Relaxed structures from a DFT study of these cases:
- an O vacancy with added N near the interface of amorphous Al2O3 on amorphous InGaZn4O7
- an O vacancy near the interface of amorphous Al2O3 on amorphous InGaZn4O7

They can include metastable forms and reference structures, such as a clean host or a free molecule. Learned potentials proposed many of the starting structures, and made any amorphous part.

A periodic cell (Al52Ga11In11NO154Zn44, charge +4, net moment 1 μB), relaxed in HSE06:
273
Lattice="11 0 0 0 11 0 0 0 25.5228" pbc="T T T"
Zn 3.442 4.504 0.006
O 2.231 0.425 0.063
Al 3.67 1.442 0.132
Zn 0.579 1.397 0.242
O 8.633 7.766 0.239
Al 10.751 4.636 0.291
N 5.464 4.135 0.363
Zn 2.241 7.093 0.385
Zn 5.128 8.617 0.436
Ga 6.684 0.525 0.557
Zn 10.585 7.963 0.554
O 7.066 9.758 0.648
O 3.245 8.903 0.781
In 7.846 5.827 0.886
O 3.022 5.706 1.416
O 6.104 7.189 1.418
Zn 8.664 2.293 1.5
O 4.026 1.953 1.772
O 10.481 1.595 1.861
O 10.922 4.524 2.072
O 0.909 7.649 2.105
O 6.913 1.394 2.156
O 7.831 3.993 2.161
In 7.803 8.495 2.182
Zn 4.539 6.508 2.403
In 5.772 3.192 2.531
Zn 1.399 5.738 2.596
O 8.737 6.624 2.656
Zn 2.433 8.946 2.663
Zn 10.809 10.931 2.849
O 9.603 9.387 2.971
O 1.755 10.722 3.042
Ga 3.1 1.004 3.114
Zn 0.383 2.856 3.17
O 4.877 4.896 3.422
Zn 10.563 7.741 3.627
O 3.861 7.926 3.627
O 7.01 9.606 3.696
O 2.219 2.497 3.831
In 8.979 4.85 3.772
O 4.463 0.042 3.893
Zn 6.401 0.613 3.912
O 5.637 2.492 4.497
O 1.98 5.536 4.474
Zn 5.335 8.943 4.459
Ga 8.732 10.037 4.632
O 10.272 3.432 4.718
O 10.343 0.186 4.81
In 3.378 3.924 4.775
O 0.986 8.397 4.915
Zn 5.742 5.778 4.954
O 10.01 6.321 5.079
Zn 2.674 7.375 5.119
Zn 1.035 10.337 5.342
O 7.76 0.434 5.403
O 7.587 5.09 5.352
O 6.35 7.435 5.654
Zn 4.339 0.58 5.753
In 0.428 4.88 5.791
O 8.985 8.634 5.78
Zn 9.485 1.577 5.966
Ga 8.136 6.918 5.984
O 2.503 0.281 6.231
O 4.678 4.64 6.161
O 5.154 9.796 6.21
In 6.508 3.264 6.26
O 1.892 3.634 6.67
In 10.768 7.952 6.665
O 3.381 7.816 6.887
Zn 6.731 10.87 6.955
O 5.452 1.459 7.093
Zn 1.585 1.703 7.056
O 8.231 2.473 7.176
Zn 5.396 8.257 7.332
O 0.78 9.558 7.423
O 0.648 6.206 7.453
Zn 2.786 9.653 7.51
O 10.766 1.523 7.591
O 8.793 6.961 7.771
Zn 4.734 5.133 8.038
Zn 2.421 6.819 8.243
O 6.305 4.079 8.256
O 6.714 9.516 8.375
Ga 2.027 3.87 8.547
O 5.631 6.802 8.533
Zn 4.277 1.207 8.625
Zn 9.762 2.887 8.568
Zn 0.079 10.883 8.646
O 2.608 2.153 8.91
Zn 7.045 2.394 8.852
Zn 7.366 5.648 8.9
Zn 10.295 5.738 8.983
O 3.892 10.315 8.961
O 3.162 5.157 9.146
In 8.368 8.527 9.25
O 0.444 4.036 9.414
O 8.84 4.479 9.353
O 9.536 10.17 9.632
O 2.34 7.801 9.829
O 5.74 1.393 9.963
O 8.61 2.052 10.077
Zn 5.676 10.242 10.115
O 10.446 7.175 10.259
O 1.196 10.98 10.258
O 7.546 7.056 10.435
Zn 5.547 7.28 10.423
In 2.86 9.62 10.733
Ga 8.604 0.379 10.794
In 2.167 1.7 10.987
Ga 1.095 7.282 11.047
Ga 8.459 3.681 11.12
O 7.28 10.228 11.205
O 6.634 3.899 11.348
Zn 3.481 5.105 11.259
O 4.775 8.841 11.26
Ga 5.43 2.485 11.398
Zn 0.45 4.393 11.39
Zn 10.822 10 11.421
O 3.729 3.184 11.547
O 3.494 0.325 11.833
O 9.646 4.931 11.837
Zn 9.012 6.914 11.753
O 4.968 6.13 11.936
O 1.723 5.787 12.025
O 1.221 8.819 12.047
O 9.768 0.406 12.191
O 0.749 2.649 12.159
O 9.442 8.623 12.634
O 8.472 2.63 12.85
Zn 6.49 5.295 12.777
Zn 4.743 7.814 12.98
Zn 7.801 9.564 12.958
O 5.649 1.617 13.112
Ga 10.202 1.976 13.125
Al 4.145 0.524 13.426
O 8.033 6.194 13.607
Zn 0.048 8.536 13.684
Zn 9.696 5.231 13.789
O 3.027 7.508 13.873
Zn 4.297 3.265 14.026
Al 2.001 6.067 14.017
Ga 7.117 2.437 14.061
O 6.39 8.259 14.079
Zn 1.593 2.637 14.152
O 2.701 4.416 14.217
O 0.225 6.617 14.208
O 6.176 4.059 14.336
O 4.274 9.948 14.307
O 0.234 1.192 14.381
O 3.242 1.63 14.359
O 10.499 3.648 14.39
O 7.239 10.636 14.517
O 1.271 9.576 14.836
Al 2.89 8.897 14.924
Al 7.642 7.277 14.963
Al 5.866 9.692 15.147
Al 0.394 10.947 15.515
O 7.791 1.897 15.7
Al 8.207 0.206 15.842
O 9.166 7.73 15.806
O 9.732 10.361 15.884
O 4.365 5.692 15.954
O 1.815 6.031 15.99
Al 0.117 6.693 16.034
Al 10.713 3.712 16.105
Al 2.944 4.445 16.1
Al 5.869 4.722 16.057
O 1.472 3.238 16.243
O 4.556 3.233 16.157
O 6.963 6.283 16.266
O 5.321 0.077 16.532
O 10.058 5.352 16.568
O 3.212 8.405 16.581
O 6.627 8.878 16.575
Al 9.74 8.938 16.935
O 0.883 0.476 17.04
Al 4.748 1.704 16.997
O 7.273 4.06 17.112
O 0.33 8.166 17.084
O 9.804 2.788 17.235
Al 3.483 6.536 17.312
Al 1.581 1.946 17.469
Al 7.913 2.407 17.52
Al 8.447 5.347 17.467
O 7.812 0.139 17.626
Al 6.461 7.474 17.742
Al 1.917 8.659 17.793
Al 6.263 10.235 17.775
O 3.252 1.458 17.93
O 3.074 4.758 17.878
O 6.035 2.143 18.192
O 5.045 6.579 18.311
O 7.795 6.62 18.611
O 2.445 7.227 18.62
O 9.347 9.351 18.631
O 1.044 2.923 18.85
O 5.915 8.935 18.871
O 2.131 10.017 18.865
O 8.729 1.915 19.138
Al 10.14 3.049 19.076
O 9.148 4.57 19.065
Al 8.904 0.144 19.252
Al 3.179 0.358 19.316
Al 2.377 4.141 19.31
Al 5.532 3.105 19.534
O 4.824 10.977 19.82
O 3.802 3.114 20.008
Al 5.136 6.117 19.989
Al 9.88 8.363 19.991
O 6.276 4.684 20.118
O 1.172 5.263 20.078
Al 8.214 5.632 20.102
O 10.554 0.175 20.249
O 0.609 8.347 20.154
Al 2.019 6.975 20.307
Al 4.907 9.032 20.341
Al 1.066 10.073 20.405
O 7.63 10.926 20.528
O 3.575 5.763 20.648
O 9.356 6.84 20.689
O 2.168 0.516 20.772
O 10.585 2.968 20.94
O 5.805 7.431 20.936
O 3.228 8.591 20.956
Al 6.044 0.501 21.103
O 5.996 2.347 21.098
Al 0.607 4.314 21.407
O 9.209 9.118 21.47
Al 10.818 1.351 21.651
Al 3.952 2.824 21.794
Al 6.567 3.963 21.947
O 7.963 5.221 21.907
O 5.499 9.747 21.89
O 2.259 3.689 22.046
O 1.864 6.756 22.129
Al 8.385 10.534 22.123
Al 8.975 7.525 22.272
O 0.849 10.095 22.378
Al 2.342 0.347 22.535
O 4.035 1.166 22.517
O 4.851 4.239 22.509
Al 3.439 5.542 22.475
O 9.344 1.012 22.575
Al 5.817 7.951 22.663
Al 2.916 8.225 22.704
O 10.751 4.933 22.846
O 6.811 0.475 22.911
O 1.112 1.621 22.995
O 7.763 3.242 23.14
O 4.297 7.093 23.099
O 7.498 7.601 23.218
Al 9.004 4.546 23.256
O 10.415 7.617 23.294
Al 10.643 9.394 23.539
O 3.242 9.995 23.507
Al 5.069 10.676 23.474
Al 8.027 1.607 23.599
Al 0.826 6.462 23.607
Al 1.738 3.249 23.769
O 8.862 9.839 23.793
O 2.364 5.163 23.985
O 1.925 7.999 24.213
O 5.816 9.065 24.186
Al 7.669 8.831 24.644
O 3.186 2.794 24.693
O 9.12 4.776 25.044
O 5.095 0.551 25.098
O 0.506 3.233 25.077
Al 2.152 9.686 25.064
O 6.274 4.763 25.213
O 0.307 9.664 25.186
O 8.071 1.48 25.314
O 0.391 6.21 25.368

A periodic cell (Al52Ga11In11O155Zn44), relaxed in r2SCAN:
273
Lattice="11 0 0 0 11 0 0 0 25.5228" pbc="T T T"
Zn 3.865 4.513 0.005
Al 3.638 1.414 0.08
Zn 0.55 1.383 0.209
O 8.562 7.746 0.157
Zn 2.279 6.987 0.34
Al 10.675 4.611 0.388
Zn 5.05 8.719 0.402
Ga 6.628 0.511 0.511
Zn 10.496 7.894 0.475
In 7.315 5.635 0.606
O 7.026 9.752 0.594
O 5.66 4.275 0.664
O 3.166 8.906 0.779
O 3.016 5.637 1.412
O 5.922 7.271 1.352
Zn 8.643 2.166 1.514
O 3.967 1.868 1.741
O 10.479 1.508 1.851
O 6.84 1.285 2.145
O 0.876 7.601 2.102
In 7.724 8.346 2.099
O 10.894 4.48 2.162
O 7.875 3.726 2.278
In 5.756 3.191 2.447
O 8.372 6.391 2.441
Zn 4.514 6.462 2.386
Zn 1.418 5.687 2.568
Zn 2.409 8.884 2.639
Zn 10.747 10.829 2.795
O 9.56 9.277 2.964
Ga 3.07 0.95 3.08
O 1.7 10.66 3.063
Zn 0.35 2.779 3.19
O 4.86 4.906 3.477
Zn 10.628 7.734 3.617
O 3.823 7.893 3.627
In 8.944 4.809 3.665
O 6.984 9.498 3.666
Zn 6.341 0.515 3.838
O 2.175 2.424 3.848
O 4.422 10.945 3.823
O 5.438 2.457 4.49
O 1.963 5.479 4.461
Zn 5.263 8.952 4.47
Ga 8.67 9.969 4.599
In 3.421 3.853 4.745
O 10.306 0.137 4.782
O 10.242 3.364 4.754
Zn 5.741 5.789 4.941
O 1.002 8.401 4.914
O 9.966 6.334 4.957
Zn 2.668 7.286 5.096
Zn 1.09 10.367 5.215
O 7.689 0.398 5.345
O 7.593 5.036 5.357
O 6.396 7.417 5.638
Zn 4.388 0.625 5.675
In 0.389 4.856 5.748
Zn 9.466 1.57 5.89
Ga 8.171 6.87 5.944
O 8.975 8.647 5.851
O 2.525 0.307 6.163
In 6.481 3.264 6.218
O 4.665 4.646 6.185
O 5.044 9.786 6.232
O 1.868 3.613 6.667
In 10.813 8.011 6.659
O 3.328 7.72 6.85
Zn 6.676 10.785 6.913
Zn 1.558 1.681 6.994
O 5.482 1.459 7.107
O 8.238 2.453 7.132
Zn 5.418 8.17 7.285
Zn 2.959 9.638 7.342
O 0.609 6.194 7.421
O 0.878 9.559 7.462
O 10.755 1.505 7.58
O 8.795 6.888 7.761
Zn 4.723 5.104 8.055
Zn 2.403 6.81 8.233
O 6.295 4.025 8.267
O 6.789 9.587 8.426
Zn 9.725 2.879 8.514
Ga 2.012 3.849 8.527
Zn 4.265 1.191 8.589
O 5.633 6.754 8.572
Zn 0.113 10.877 8.633
Zn 7.015 2.298 8.77
O 2.608 2.14 8.909
Zn 7.336 5.626 8.869
Zn 10.276 5.737 8.935
O 3.902 10.306 8.937
O 3.137 5.137 9.168
In 8.392 8.507 9.181
O 8.835 4.475 9.339
O 0.429 4.027 9.408
O 9.571 10.152 9.675
O 2.387 7.739 9.863
O 5.718 1.382 9.96
O 8.591 2.041 10.058
Zn 5.724 10.227 10.07
O 10.451 7.164 10.245
O 1.203 10.994 10.264
O 7.559 7.076 10.445
Zn 5.555 7.291 10.418
In 2.875 9.622 10.682
Ga 8.597 0.373 10.803
In 2.182 1.718 10.99
Ga 1.094 7.278 11.048
Ga 8.451 3.683 11.084
Zn 3.485 5.126 11.229
O 6.634 3.916 11.347
O 4.791 8.852 11.264
O 7.23 10.326 11.317
Ga 5.449 2.485 11.388
Zn 0.429 4.41 11.36
Zn 10.827 10.012 11.398
O 3.749 3.205 11.569
Zn 9.01 6.951 11.744
O 3.501 0.322 11.828
O 9.627 4.944 11.833
O 1.713 5.785 12.043
O 4.958 6.145 11.959
O 1.21 8.825 12.04
O 9.795 0.427 12.186
O 0.747 2.679 12.162
O 9.411 8.648 12.659
Zn 6.498 5.314 12.761
O 8.471 2.646 12.869
Zn 4.753 7.848 12.987
Zn 7.761 9.591 13.016
O 5.662 1.626 13.127
Ga 10.2 1.993 13.121
Al 4.144 0.544 13.422
O 8.021 6.232 13.614
Zn 0.03 8.594 13.678
Zn 9.682 5.275 13.78
O 3.017 7.544 13.861
Zn 4.315 3.289 13.99
Al 2.003 6.087 13.995
Ga 7.129 2.434 14.101
Zn 1.587 2.688 14.14
O 6.354 8.316 14.122
O 2.728 4.445 14.207
O 0.218 6.674 14.208
O 3.219 1.677 14.302
O 6.199 4.081 14.322
O 4.246 9.992 14.336
O 0.219 1.245 14.405
O 10.527 3.723 14.39
O 7.223 10.638 14.6
O 1.25 9.624 14.834
Al 2.873 8.928 14.925
Al 7.602 7.315 14.967
Al 5.805 9.76 15.253
Al 0.372 10.997 15.544
O 7.805 1.898 15.756
O 9.079 7.816 15.842
Al 8.137 0.191 15.97
Al 5.899 4.776 16.038
O 4.372 5.726 15.968
O 1.828 6.036 15.963
Al 0.177 6.725 16.034
O 9.719 10.422 15.959
O 4.589 3.269 16.133
Al 10.754 3.775 16.108
Al 2.975 4.456 16.099
O 1.497 3.268 16.238
O 6.892 6.364 16.259
O 5.334 0.167 16.553
O 10.101 5.422 16.584
O 3.206 8.424 16.576
O 6.399 8.915 16.706
O 7.38 4.147 16.992
Al 9.739 8.969 16.974
O 0.906 0.53 17.053
Al 4.825 1.796 17.071
O 0.341 8.201 17.064
O 9.852 2.857 17.242
Al 3.511 6.525 17.357
Al 1.614 1.999 17.5
Al 7.96 2.525 17.526
Al 8.508 5.407 17.491
O 7.745 0.044 17.724
Al 6.431 7.484 17.801
Al 1.931 8.669 17.81
O 3.281 1.537 17.918
O 3.07 4.763 17.876
Al 6.083 10.274 17.987
O 6.147 2.342 18.188
O 5.04 6.548 18.398
O 7.793 6.63 18.598
O 2.43 7.214 18.606
O 9.443 9.392 18.679
O 2.207 10.045 18.832
O 1.091 2.954 18.892
O 8.777 1.916 19.11
Al 10.191 3.08 19.098
O 9.152 4.581 19.074
O 5.96 8.833 19.073
Al 3.314 0.356 19.245
O 5.075 0.145 19.343
Al 8.939 0.145 19.252
Al 2.484 4.2 19.395
Al 5.697 3.117 19.682
O 3.906 3.157 20.031
O 6.433 4.716 20.139
O 1.151 5.282 20.061
Al 8.183 5.627 20.124
Al 5.167 5.989 20.059
O 0.704 8.402 20.136
Al 9.976 8.445 20.065
O 10.66 0.255 20.246
Al 2.033 6.976 20.316
Al 1.16 10.142 20.41
O 3.546 5.67 20.608
O 9.352 6.912 20.573
Al 5.01 8.7 20.567
O 7.732 10.826 20.551
O 2.41 0.445 20.778
Al 6.094 0.395 20.896
O 10.565 3.03 20.946
O 3.272 8.413 20.956
O 5.867 2.127 21.122
O 5.828 7.2 21.191
Al 0.649 4.33 21.421
O 9.465 9.163 21.616
Al 10.765 1.419 21.679
O 5.282 10.018 21.677
Al 4.169 2.718 21.804
O 2.288 3.758 22.068
O 8.177 5.487 22.101
O 1.813 6.692 22.123
Al 8.986 7.373 22.243
Al 8.389 10.483 22.217
O 0.91 10.103 22.36
O 9.266 1.092 22.528
Al 3.32 5.434 22.487
Al 2.343 0.367 22.579
O 4.834 4.23 22.557
O 3.948 1.213 22.73
Al 2.909 8.164 22.729
Al 6.54 4.623 22.849
O 10.83 4.878 22.905
O 6.831 0.372 22.962
O 1.089 1.669 22.951
O 7.582 8.008 23.019
O 4.159 6.957 23.143
Al 5.895 7.374 23.118
O 7.748 3.356 23.204
O 10.408 7.523 23.302
Al 9.124 4.55 23.359
Al 10.615 9.343 23.433
Al 5.049 10.63 23.393
O 3.223 9.914 23.481
Al 7.937 1.652 23.56
Al 0.832 6.409 23.659
Al 1.765 3.328 23.844
O 8.956 9.966 23.89
O 6.436 5.893 24.041
O 2.346 5.154 24.07
O 5.719 8.958 24.114
O 1.897 7.93 24.22
Al 7.711 8.916 24.605
O 3.201 2.853 24.766
Al 2.098 9.639 25.03
O 5.039 0.46 25.077
O 0.46 3.226 25.113
O 9.073 4.724 25.123
O 0.28 9.591 25.131
O 7.999 1.512 25.286
O 0.352 6.159 25.415
O 2.179 0.411 25.468
